Relaxed structures from a DFT study of these cases:
- Al on Ga's site with added H near the interface of amorphous Al2O3 on amorphous InGaZnO4
- Al on Ga's site near the interface of amorphous Al2O3 on amorphous InGaZnO4

They can include metastable forms and reference structures, such as a clean host or a free molecule. Learned potentials proposed many of the starting structures, and made any amorphous part.

A periodic cell (Al52Ga20HIn20O158Zn20, charge +1), relaxed in r2SCAN:
271
Lattice="11 0 0 0 11 0 0 0 25.6374" pbc="T T T"
O 7.585 9.437 0.226
Ga 8.309 3.709 0.3
O 0.293 9.888 0.264
In 2.582 3.915 0.481
Zn 6.927 0.203 0.618
Zn 3.562 0.472 0.658
O 5.72 7.145 0.673
Ga 5.719 5.263 1.064
O 8.975 5.298 1.071
In 10.953 6.108 1.145
In 3.587 7.456 1.09
O 1.395 7.674 1.138
In 9.422 9.045 1.056
O 5.862 3.181 1.171
O 3.868 5.317 1.373
O 3.073 2.153 1.593
O 9.075 2.642 1.625
Zn 10.975 2.872 1.632
O 3.36 9.739 1.58
O 0.425 0.956 1.759
Zn 1.484 9.586 1.854
O 0.935 4.443 2.174
O 5.812 0.195 2.3
Ga 5.832 2.021 2.529
O 8.841 10.534 2.489
O 9.636 7.494 2.556
O 6.413 5.483 2.89
Zn 8.469 5.743 2.928
Ga 10.4 0.268 3.101
O 4.331 7.617 3.106
Ga 2.808 1.961 3.375
Zn 8.817 2.827 3.53
O 0.425 9.691 3.513
In 4.322 9.806 3.456
O 1.07 6.702 3.717
O 7.175 1.94 3.789
O 4.582 2.607 3.815
Zn 4.9 4.615 3.82
Ga 1.326 4.855 3.956
Ga 10.739 7.95 3.979
O 2.938 0.305 4.1
In 7.417 10.809 4.114
O 9.417 4.508 4.202
Zn 2.886 7.099 4.276
In 6.082 7.214 4.33
O 1.668 2.982 4.363
O 6.082 9.273 4.412
O 10.133 1.435 4.508
O 3.208 5.161 4.557
Zn 1.641 10.177 5.029
O 7.961 6.816 5.141
O 2.991 8.817 5.123
Ga 5.549 2.185 5.428
O 6.168 3.954 5.408
O 8.785 10.053 5.544
Zn 0.149 2.9 5.633
O 10.664 8.088 5.784
O 6.469 0.717 5.883
O 0.821 4.906 5.88
In 8.693 4.994 6.054
O 5.056 6.817 6.17
In 2.779 4.026 6.35
H 6.387 4.188 6.335
In 9.773 0.576 6.51
O 4.052 2.268 6.565
In 8.704 8.237 6.661
O 0.853 10.764 6.722
Zn 0.401 6.564 6.769
O 9.617 2.771 6.94
In 3.889 8.335 6.942
Zn 2.657 0.925 7.151
O 1.426 2.558 7.196
O 4.123 10.409 7.346
O 9.534 6.3 7.519
O 7.343 4.541 7.628
Zn 5.574 5.681 7.625
O 1.786 7.72 7.63
In 6.356 10.802 7.699
O 4.028 4.506 7.946
O 7.06 8.793 7.873
Ga 0.825 9.32 7.911
O 8.422 0.478 8.137
In 8.03 2.62 8.48
Ga 4.386 2.741 8.533
O 6.055 1.918 8.595
O 10.119 9.068 8.599
In 0.199 3.135 8.813
O 3.308 1.212 9.124
Zn 8.445 5.567 9.068
O 4.228 8.327 9.063
Ga 3.865 10.233 9.248
O 10.914 1.152 9.433
O 1.953 9.796 9.363
O 5.998 6.096 9.462
O 9.351 3.86 9.608
Zn 2.291 7.613 9.604
In 6.322 8.201 9.759
O 5.687 10.44 9.819
O 1.68 3.936 10
In 9.335 10.998 10.024
Zn 1.599 0.567 10.079
Ga 10.012 7.939 10.131
O 8.337 7.121 10.261
O 4.537 3.427 10.37
O 0.518 6.966 10.381
Zn 6.072 1.322 10.549
Ga 4.736 5.271 10.536
O 8.023 1.568 10.563
O 3.241 6.427 10.791
Ga 2.864 3.009 11.17
O 9.769 9.414 11.287
In 1.211 5.357 11.611
O 2.139 1.415 11.674
In 9.147 2.869 11.754
O 3.392 9.382 11.828
Zn 7.569 6.328 12.027
Ga 4.226 7.539 12.02
O 5.902 8.513 11.966
O 5.192 1.25 12.234
O 10.918 3.727 12.237
O 5.441 5.963 12.155
O 8.074 4.554 12.388
Zn 4.986 10.36 12.424
O 2.864 4.254 12.495
O 10.1 1.073 12.713
Ga 0.918 1.272 13.031
Ga 9.806 8.99 13.098
O 8.309 7.801 13.217
Ga 2.278 9.141 13.319
O 0.537 8.296 13.402
Zn 4.312 4.888 13.515
O 3.225 7.378 13.521
O 0.615 5.63 13.645
Ga 5.92 2.043 13.689
O 7.78 2.198 13.728
Ga 6.7 8.469 13.795
O 1.521 10.77 13.903
O 5.86 3.84 14.038
Al 0.048 4.02 14.043
Al 7.727 4.084 14.058
O 6.24 10.222 14.066
O 0.985 2.54 14.307
Al 0.646 7.011 14.647
O 9.492 9.968 14.598
In 9.297 1.091 14.776
O 9.423 3.825 14.822
O 7.46 5.616 15.023
O 3.127 9.271 15.095
O 5.732 7.639 15.224
Al 3.636 7.543 15.338
O 5.309 1.469 15.376
O 4.121 5.732 15.36
O 10.201 7.261 15.604
Al 1.955 10.466 15.649
Al 6.173 10.953 15.68
O 3.07 3.436 15.813
Al 5.828 5.728 15.836
O 1.966 6.81 15.756
Al 1.402 2.543 16.063
O 0.657 4.286 16.071
Al 2.434 5.078 16.089
Al 8.638 6.516 16.051
Al 9.832 9.002 16.071
O 7.819 0.329 16.213
O 2.254 1.029 16.297
O 8.182 8.277 16.346
O 10.53 1.891 16.437
Al 4.593 2.792 16.407
O 0.478 9.684 16.363
Al 9.82 3.592 16.653
O 5.745 4.131 16.775
O 5.527 9.771 16.803
Al 6.517 8.248 16.942
O 8.073 2.818 17.223
O 8.924 5.159 17.182
O 3.956 7.686 17.295
O 6.657 6.421 17.364
Al 7.283 4.329 17.62
O 2.73 10.189 17.689
Al 7.898 1.165 17.77
O 4.296 1.966 17.924
O 2.518 5.226 17.857
Al 4.186 9.33 17.855
Al 2.636 1.08 18.137
O 1.532 2.596 18.053
Al 0.987 9.6 18.076
Al 2.732 6.891 18.338
O 10.313 3.524 18.489
O 10.181 9.106 18.538
O 6.484 0.549 18.642
Al 1.153 4.318 18.642
O 1.376 7.968 18.569
O 9.323 0.825 18.75
Al 10.885 1.804 18.652
O 6.749 8.52 18.72
O 0.867 0.218 18.83
O 0.118 5.761 18.886
Al 7.207 6.803 19.149
Al 9.458 5.059 19.209
O 7.471 4.754 19.326
O 8.944 6.848 19.331
Al 10.697 7.452 19.275
Al 5.12 1.534 19.465
O 4.551 9.357 19.638
Al 9.478 10.31 19.648
Al 6.382 9.986 19.794
O 3.34 0.909 19.88
O 3.461 6.747 19.946
O 1.879 4.246 20.344
O 0.444 1.922 20.449
O 5.998 2.813 20.45
O 5.956 6.4 20.354
O 7.994 10.188 20.512
Al 0.972 0.202 20.716
Al 4.844 7.772 20.745
Al 6.163 4.632 20.783
O 5.568 0.367 20.877
O 9.777 4.712 20.936
O 2.076 9.765 20.854
Al 3.758 10.496 20.936
O 0.113 7.483 21.005
Al 2.954 5.477 21.056
O 10.447 10.362 21.079
Al 1.306 2.998 21.476
O 6.197 8.789 21.467
O 4.385 4.578 21.633
Al 6.605 1.662 21.811
Al 0.06 5.782 21.808
Al 1.674 8.171 21.774
O 3.615 8.219 22.021
Al 7.602 9.609 22.134
O 8.278 2.326 22.244
O 1.826 6.272 22.159
O 7.202 4.843 22.297
Al 8.889 4.179 22.384
O 0.998 0.473 22.532
O 2.699 2.453 22.503
O 0.429 3.96 22.635
O 3.869 10.923 22.752
Al 4.152 3.37 22.91
Al 10.616 10.229 22.869
O 6.995 0.092 23.012
O 9.068 9.061 22.989
O 5.622 2.401 23.121
O 9.796 5.924 23.094
Al 2.471 0.846 23.305
O 0.781 8.855 23.284
O 5.038 6.413 23.637
Al 4.149 7.878 23.643
Al 6.594 5.733 23.709
Al 5.352 10.797 23.723
Al 9.285 7.447 23.761
Al 8.711 1.692 23.861
O 10.005 0.502 24.197
O 9.319 3.516 24.207
O 7.591 7.138 24.2
Al 0.105 3.908 24.328
O 5.361 9.099 24.262
O 4.074 3.473 24.681
O 2.837 8.003 24.782
O 2.15 0.501 24.962
Al 5.72 2.624 25.007
Al 1.058 8.375 25.015
O 6.705 4.575 25.097
O 5.197 0.788 25.208
O 7.511 1.922 25.174
O 1.012 5.119 25.209
O 10.278 7.643 25.23
Al 6.56 8.185 25.204
O 0.585 2.55 25.349
Al 0.451 0.717 25.512

A periodic cell (Al52Ga20HIn20O158Zn20, charge +1), relaxed in r2SCAN:
271
Lattice="11 0 0 0 11 0 0 0 25.6374" pbc="T T T"
O 7.574 9.456 0.22
Ga 8.313 3.696 0.316
O 0.295 9.889 0.258
In 2.555 3.887 0.462
O 5.686 7.176 0.64
Zn 6.938 0.223 0.653
Zn 3.565 0.482 0.672
Ga 5.795 5.308 0.989
In 9.412 9.066 1.048
O 8.961 5.282 1.109
In 3.576 7.479 1.086
O 1.399 7.677 1.142
O 5.889 3.192 1.15
In 10.936 6.119 1.174
O 3.91 5.264 1.409
O 3.079 2.163 1.615
O 9.075 2.617 1.635
Zn 10.972 2.868 1.65
O 3.356 9.752 1.596
O 0.419 0.95 1.755
Zn 1.472 9.6 1.857
O 0.928 4.444 2.176
O 5.816 0.238 2.331
Ga 5.821 2.07 2.541
O 9.607 7.52 2.536
O 8.81 10.559 2.478
O 6.374 5.503 2.829
Zn 8.442 5.753 2.977
Ga 10.377 0.275 3.098
O 4.262 7.588 3.101
Zn 4.532 4.694 3.282
Ga 2.808 1.968 3.406
Zn 8.829 2.833 3.539
O 0.407 9.699 3.51
In 4.3 9.805 3.482
O 0.982 6.693 3.699
O 7.144 2.012 3.826
O 4.564 2.712 3.796
Ga 1.247 4.848 3.982
Ga 10.679 7.971 3.981
O 2.934 0.312 4.128
In 7.375 10.826 4.12
O 9.394 4.505 4.257
Zn 2.783 7.117 4.265
In 6.022 7.166 4.3
O 1.625 2.972 4.354
O 6.063 9.241 4.383
O 10.104 1.431 4.504
O 3.143 5.183 4.52
Zn 1.624 10.167 5.04
O 7.931 6.809 5.057
O 2.987 8.805 5.129
Ga 5.645 2.321 5.388
O 6.356 4.072 5.386
O 8.746 10.046 5.527
Zn 0.118 2.912 5.66
H 5.705 4.705 5.722
O 10.638 8.106 5.781
O 6.44 0.761 5.86
O 0.829 4.897 5.902
In 8.441 4.945 6.045
O 5.086 6.712 6.188
In 2.784 4.033 6.335
In 9.762 0.547 6.511
O 4.12 2.322 6.517
In 8.66 8.212 6.628
O 0.832 10.747 6.716
Zn 0.328 6.546 6.759
In 3.904 8.266 6.935
O 9.625 2.706 6.967
Zn 2.723 0.932 7.099
O 1.462 2.53 7.17
O 4.119 10.379 7.302
O 9.465 6.288 7.445
O 1.764 7.692 7.61
Zn 5.647 5.589 7.705
In 6.346 10.809 7.665
O 7.374 4.534 7.815
O 7.018 8.78 7.832
O 4.024 4.505 7.942
Ga 0.82 9.301 7.901
O 8.407 0.446 8.138
In 8.046 2.602 8.516
Ga 4.408 2.742 8.52
O 6.06 1.891 8.601
O 10.117 9.058 8.608
In 0.238 3.082 8.804
O 4.208 8.311 9.04
O 3.321 1.2 9.089
Zn 8.561 5.544 9.086
Ga 3.861 10.218 9.204
O 1.958 9.774 9.348
O 10.932 1.111 9.436
O 5.941 6.127 9.524
O 9.426 3.821 9.634
Zn 2.283 7.592 9.588
In 6.31 8.202 9.743
O 5.678 10.415 9.796
O 1.7 3.91 9.998
In 9.339 10.97 10.007
Zn 1.621 0.538 10.079
Ga 10.013 7.931 10.138
O 8.342 7.104 10.253
O 4.548 3.42 10.363
O 0.508 6.937 10.366
Zn 6.08 1.291 10.541
O 8.036 1.548 10.569
Ga 4.708 5.263 10.58
O 3.216 6.43 10.815
Ga 2.882 2.987 11.163
O 9.77 9.403 11.294
In 1.224 5.34 11.604
O 2.153 1.396 11.672
In 9.167 2.862 11.749
O 3.387 9.377 11.841
Zn 7.55 6.313 12.007
Ga 4.217 7.538 12.034
O 5.896 8.509 11.966
O 5.206 1.241 12.23
O 10.935 3.722 12.247
O 5.425 5.96 12.193
O 8.08 4.545 12.385
Zn 4.981 10.354 12.424
O 2.889 4.239 12.482
O 10.112 1.077 12.725
Ga 0.931 1.273 13.033
Ga 9.801 8.97 13.099
O 8.305 7.784 13.216
Ga 2.277 9.141 13.33
O 0.539 8.29 13.404
Zn 4.31 4.871 13.538
O 3.219 7.381 13.539
Ga 5.932 2.034 13.688
O 7.79 2.192 13.738
O 0.655 5.617 13.653
Ga 6.696 8.459 13.787
O 1.52 10.769 13.913
O 5.867 3.829 14.044
Al 0.061 4.016 14.045
Al 7.735 4.078 14.057
O 6.244 10.213 14.068
O 1.001 2.539 14.314
Al 0.664 7.004 14.646
O 9.492 9.959 14.593
In 9.307 1.083 14.777
O 9.435 3.832 14.825
O 7.463 5.605 15.031
O 3.128 9.272 15.11
O 5.739 7.635 15.23
Al 3.638 7.543 15.349
O 5.314 1.462 15.377
O 4.123 5.73 15.371
O 10.21 7.254 15.593
Al 1.953 10.465 15.655
Al 6.181 10.947 15.678
O 3.077 3.433 15.82
Al 5.832 5.726 15.841
O 1.969 6.811 15.776
Al 8.65 6.508 16.042
Al 1.409 2.541 16.07
O 0.665 4.282 16.089
Al 2.44 5.076 16.099
Al 9.838 8.993 16.059
O 7.827 0.324 16.216
O 2.258 1.026 16.307
O 10.536 1.889 16.443
Al 4.601 2.787 16.407
O 8.194 8.265 16.355
O 0.476 9.683 16.372
Al 9.828 3.592 16.654
O 5.749 4.128 16.78
O 5.535 9.77 16.807
Al 6.526 8.245 16.942
O 8.08 2.819 17.223
O 8.932 5.161 17.188
O 3.962 7.686 17.302
O 6.656 6.418 17.372
Al 7.289 4.331 17.618
O 2.732 10.188 17.704
Al 7.904 1.165 17.769
O 4.301 1.961 17.927
O 2.526 5.224 17.868
Al 4.191 9.332 17.855
Al 2.641 1.078 18.143
O 1.538 2.595 18.063
Al 0.988 9.599 18.086
Al 2.734 6.892 18.339
O 10.317 3.524 18.494
O 6.49 0.551 18.647
Al 1.155 4.318 18.642
O 1.38 7.968 18.579
O 10.188 9.106 18.559
Al 10.889 1.805 18.653
O 6.757 8.522 18.722
O 0.868 0.219 18.839
O 9.326 0.828 18.755
O 0.123 5.762 18.892
Al 7.212 6.805 19.149
Al 9.462 5.059 19.211
O 7.475 4.75 19.327
O 8.948 6.845 19.341
Al 10.699 7.453 19.282
Al 5.125 1.533 19.466
O 4.558 9.36 19.64
Al 9.483 10.315 19.655
Al 6.388 9.989 19.791
O 3.344 0.911 19.888
O 3.466 6.751 19.949
O 1.879 4.25 20.35
O 5.96 6.401 20.354
O 0.445 1.925 20.458
O 6.001 2.812 20.454
O 7.997 10.192 20.517
Al 0.974 0.207 20.723
Al 4.85 7.775 20.742
Al 6.169 4.631 20.771
O 5.574 0.366 20.882
O 9.784 4.711 20.939
O 2.076 9.77 20.86
Al 3.761 10.495 20.939
O 0.113 7.484 21.013
Al 2.959 5.48 21.056
O 10.447 10.371 21.09
Al 1.307 3.004 21.481
O 6.204 8.787 21.474
O 4.39 4.58 21.633
Al 6.609 1.663 21.81
Al 0.066 5.784 21.81
Al 1.676 8.173 21.773
O 3.617 8.229 22.018
Al 7.606 9.614 22.136
O 8.281 2.331 22.247
O 1.833 6.276 22.162
O 7.21 4.846 22.285
Al 8.894 4.177 22.382
O 1.001 0.474 22.542
O 2.7 2.461 22.512
O 0.434 3.966 22.644
O 3.872 10.932 22.755
Al 4.155 3.376 22.909
Al 10.621 10.233 22.875
O 7.003 0.099 23.016
O 9.072 9.07 22.997
O 5.62 2.398 23.125
O 9.799 5.926 23.1
Al 2.475 0.852 23.309
O 0.782 8.853 23.288
O 5.043 6.421 23.629
Al 4.149 7.884 23.637
Al 6.605 5.752 23.678
Al 5.356 10.813 23.724
Al 9.292 7.453 23.761
Al 8.713 1.694 23.862
O 10.011 0.513 24.206
O 9.323 3.517 24.217
O 7.592 7.155 24.194
Al 0.101 3.927 24.335
O 5.353 9.113 24.251
O 4.078 3.487 24.685
O 2.837 7.997 24.781
O 2.158 0.517 24.971
Al 5.72 2.615 25.005
Al 1.053 8.37 25.018
O 6.727 4.6 25.072
O 5.2 0.791 25.218
O 7.513 1.928 25.174
O 1.009 5.138 25.222
O 10.275 7.643 25.237
Al 6.557 8.211 25.184
O 0.602 2.569 25.357
Al 0.454 0.725 25.513

A periodic cell (Al52Ga20HIn20O158Zn20, net moment 1 μB), relaxed in r2SCAN:
271
Lattice="11 0 0 0 11 0 0 0 25.6374" pbc="T T T"
O 7.571 9.445 0.197
O 0.309 9.88 0.231
Ga 8.312 3.701 0.305
In 2.549 3.877 0.456
O 5.686 7.138 0.634
Zn 6.959 0.221 0.652
Zn 3.586 0.469 0.691
Ga 5.787 5.268 1.002
In 9.413 9.06 1.025
O 5.88 3.182 1.131
O 8.941 5.295 1.096
In 3.568 7.453 1.094
O 1.388 7.665 1.137
In 10.927 6.11 1.189
O 3.901 5.244 1.404
O 3.081 2.161 1.609
O 9.077 2.624 1.612
Zn 10.971 2.865 1.637
O 3.355 9.725 1.583
O 0.421 0.948 1.726
Zn 1.471 9.589 1.85
O 0.934 4.434 2.167
O 5.78 0.237 2.287
O 8.799 10.579 2.406
Ga 5.815 2.066 2.528
O 9.585 7.532 2.527
O 6.358 5.44 2.85
Zn 8.437 5.767 2.983
Ga 10.362 0.279 3.057
O 4.223 7.541 3.105
Zn 4.492 4.711 3.306
Ga 2.799 1.978 3.4
Zn 8.814 2.844 3.528
O 0.389 9.708 3.491
In 4.29 9.774 3.479
O 0.945 6.692 3.684
O 7.159 1.965 3.781
O 4.565 2.724 3.788
Ga 1.188 4.846 3.988
Ga 10.659 7.985 3.974
In 7.349 10.788 4.049
O 2.932 0.312 4.091
O 9.473 4.513 4.186
O 6.095 9.16 4.248
Zn 2.742 7.121 4.281
In 5.992 7.095 4.321
O 1.616 2.973 4.363
O 10.11 1.439 4.46
O 3.095 5.192 4.521
Zn 1.605 10.211 5.024
O 7.922 6.733 5.054
O 2.95 8.83 5.109
Ga 5.581 2.25 5.371
O 8.716 10.033 5.466
O 6.429 3.889 5.573
O 6.262 0.616 5.745
Zn 0.13 2.903 5.675
O 10.614 8.12 5.776
O 0.808 4.917 5.915
In 8.581 4.887 6.042
O 5.018 6.815 6.192
In 2.784 4.071 6.339
In 9.722 0.563 6.421
O 4.065 2.325 6.526
H 6.428 4.021 6.542
In 8.612 8.192 6.571
O 0.804 10.785 6.709
Zn 0.33 6.58 6.77
O 9.532 2.804 6.862
In 3.835 8.332 6.946
Zn 2.668 0.964 7.128
O 1.426 2.572 7.203
O 4.057 10.426 7.33
O 9.469 6.306 7.454
Zn 5.596 5.694 7.642
O 1.736 7.742 7.63
In 6.314 10.829 7.633
O 7.342 4.578 7.802
O 7.02 8.815 7.825
Ga 0.794 9.353 7.913
O 4.027 4.53 7.952
O 8.39 0.494 8.056
O 6.052 1.911 8.546
In 8.046 2.627 8.488
Ga 4.395 2.765 8.511
O 10.102 9.105 8.651
In 0.247 3.143 8.849
O 3.297 1.253 9.134
Zn 8.523 5.586 9.071
O 4.182 8.362 9.066
Ga 3.834 10.268 9.23
O 1.926 9.827 9.372
O 10.885 1.193 9.526
O 5.937 6.175 9.483
O 9.4 3.852 9.612
Zn 2.28 7.648 9.61
In 6.305 8.246 9.735
O 5.657 10.458 9.8
In 9.313 10.933 9.914
O 1.752 3.938 10.006
Zn 1.577 0.579 10.118
Ga 10.017 7.949 10.166
O 8.345 7.122 10.272
O 4.591 3.435 10.364
O 0.527 6.972 10.4
Zn 6.072 1.326 10.519
O 8.03 1.533 10.538
Ga 4.729 5.287 10.541
O 3.229 6.447 10.814
Ga 2.923 2.987 11.161
O 9.788 9.431 11.316
In 1.289 5.373 11.6
O 2.164 1.419 11.711
In 9.163 2.846 11.699
O 3.383 9.391 11.861
Zn 7.561 6.306 11.998
Ga 4.228 7.555 12.032
O 5.895 8.535 11.977
O 10.928 3.76 12.148
O 5.22 1.262 12.234
O 5.448 5.975 12.167
O 8.107 4.536 12.393
Zn 4.997 10.373 12.407
O 2.913 4.24 12.486
O 10.137 1.157 12.797
Ga 0.961 1.308 13.086
Ga 9.807 8.961 13.102
O 8.309 7.775 13.225
Ga 2.277 9.147 13.344
O 0.552 8.279 13.428
Zn 4.336 4.896 13.521
O 3.236 7.375 13.542
Ga 5.939 2.049 13.697
O 0.686 5.588 13.684
O 7.795 2.206 13.783
Ga 6.701 8.466 13.783
Al 0.007 4.007 13.903
O 1.515 10.781 13.941
O 5.879 3.846 14.045
Al 7.754 4.081 14.063
O 6.256 10.222 14.072
O 1.022 2.637 14.33
O 9.499 9.947 14.598
Al 0.676 6.987 14.663
In 9.306 1.07 14.795
O 9.479 3.884 14.829
O 7.472 5.601 15.039
O 3.124 9.267 15.117
O 5.747 7.637 15.231
Al 3.653 7.541 15.35
O 5.321 1.466 15.384
O 4.138 5.728 15.376
O 10.22 7.24 15.606
Al 1.956 10.462 15.68
Al 6.189 10.949 15.681
O 3.081 3.432 15.844
Al 5.843 5.716 15.846
O 1.985 6.801 15.788
Al 1.402 2.553 16.099
Al 2.476 5.079 16.131
Al 8.66 6.496 16.052
Al 9.843 8.982 16.061
O 7.835 0.303 16.23
O 2.254 1.033 16.31
O 10.541 1.893 16.41
Al 4.605 2.78 16.421
O 0.705 4.283 16.362
O 8.203 8.253 16.363
O 0.475 9.678 16.387
Al 9.854 3.592 16.668
O 5.755 4.119 16.787
O 5.54 9.772 16.807
Al 6.529 8.241 16.941
O 8.084 2.801 17.21
O 8.928 5.146 17.197
O 3.976 7.695 17.303
O 6.655 6.416 17.374
Al 7.298 4.307 17.621
O 2.731 10.186 17.699
Al 7.916 1.154 17.777
O 4.305 1.946 17.934
O 2.6 5.234 17.896
Al 4.199 9.339 17.858
O 1.536 2.555 18.108
Al 0.986 9.589 18.101
Al 2.642 1.069 18.156
Al 2.758 6.903 18.349
O 10.289 3.492 18.521
Al 1.135 4.33 18.515
O 6.499 0.542 18.65
O 1.388 7.959 18.58
O 10.189 9.09 18.568
Al 10.898 1.801 18.719
O 6.765 8.518 18.721
O 9.336 0.815 18.764
O 0.105 5.759 18.845
O 0.865 0.199 18.866
Al 7.211 6.797 19.147
Al 9.463 5.043 19.216
O 7.473 4.733 19.328
Al 10.699 7.435 19.277
O 8.943 6.832 19.354
Al 5.129 1.516 19.472
O 4.565 9.352 19.64
Al 9.492 10.301 19.665
Al 6.396 9.978 19.796
O 3.352 0.89 19.893
O 3.472 6.767 19.962
O 1.847 4.266 20.307
O 5.961 6.391 20.349
O 6.006 2.796 20.449
O 0.439 1.898 20.501
O 8.004 10.184 20.522
Al 0.979 0.182 20.748
Al 6.165 4.618 20.764
Al 4.858 7.765 20.753
O 5.581 0.352 20.882
O 9.791 4.697 20.941
O 2.08 9.747 20.855
Al 3.765 10.473 20.949
Al 2.95 5.464 21.023
O 0.126 7.455 21.003
O 10.45 10.349 21.104
Al 1.318 3.023 21.453
O 6.215 8.774 21.47
O 4.38 4.561 21.601
Al 6.61 1.649 21.812
Al 0.081 5.763 21.812
Al 1.685 8.153 21.772
O 3.629 8.241 22.023
Al 7.611 9.604 22.141
O 8.281 2.318 22.241
O 1.853 6.266 22.157
O 7.207 4.836 22.275
Al 8.888 4.171 22.377
O 2.701 2.45 22.486
O 1.019 0.428 22.563
O 0.465 3.978 22.638
O 3.88 10.926 22.755
Al 4.151 3.371 22.895
Al 10.627 10.209 22.889
O 6.997 0.083 23.014
O 9.073 9.053 23
O 5.622 2.402 23.112
O 9.802 5.914 23.093
Al 2.488 0.852 23.313
O 0.782 8.818 23.282
O 5.037 6.398 23.595
Al 4.146 7.861 23.639
Al 6.6 5.737 23.674
Al 5.357 10.788 23.732
Al 9.289 7.435 23.761
Al 8.723 1.693 23.859
O 10.013 0.504 24.198
O 9.33 3.513 24.196
O 7.585 7.14 24.185
Al 0.106 3.931 24.325
O 5.349 9.087 24.255
O 4.07 3.478 24.668
O 2.835 7.963 24.779
O 2.181 0.526 24.976
Al 5.719 2.606 24.991
Al 1.054 8.344 25.016
O 6.723 4.582 25.058
O 5.202 0.786 25.204
O 7.517 1.923 25.159
O 1 5.141 25.221
O 10.271 7.63 25.231
Al 6.555 8.188 25.192
O 0.607 2.566 25.334
Al 0.471 0.719 25.501
